Relaxed crystal structures

Co2HfAl (Fm-3m), relaxed in r2SCAN:
{"group": "Fm-3m", "cell": {"a": 6.029}, "sites": [["Co", "8c", 0.25, 0.25, 0.25], ["Hf", "4a", 0, 0, 0], ["Al", "4b", 0.5, 0.5, 0.5]]}

Mn2AlSi (I4/mmm), relaxed in r2SCAN:
{"group": "I4/mmm", "cell": {"a": 3.784, "c": 7.187}, "sites": [["Mn", "4d", 0, 0.5, 0.25], ["Al", "2a", 0, 0, 0], ["Si", "2b", 0, 0, 0.5]]}

Fe2BeAl (I4/mmm), relaxed in r2SCAN:
{"group": "I4/mmm", "cell": {"a": 3.516, "c": 7.367}, "sites": [["Fe", "4d", 0, 0.5, 0.25], ["Be", "2a", 0, 0, 0], ["Al", "2b", 0, 0, 0.5]]}

Fe2BeAl (Fm-3m), no spin, relaxed in r2SCAN:
{"group": "Fm-3m", "cell": {"a": 5.474}, "sites": [["Fe", "8c", 0.25, 0.25, 0.25], ["Be", "4a", 0, 0, 0], ["Al", "4b", 0.5, 0.5, 0.5]]}

Fe2AlGe (Fm-3m), relaxed in r2SCAN:
{"group": "Fm-3m", "cell": {"a": 5.722}, "sites": [["Fe", "8c", 0.25, 0.25, 0.25], ["Ge", "4a", 0, 0, 0], ["Al", "4b", 0.5, 0.5, 0.5]]}

FeNiAl2 (Fm-3m), relaxed in PBE:
{"group": "Fm-3m", "cell": {"a": 5.762}, "sites": [["Al", "8c", 0.25, 0.25, 0.25], ["Fe", "4a", 0, 0, 0], ["Ni", "4b", 0.5, 0.5, 0.5]]}
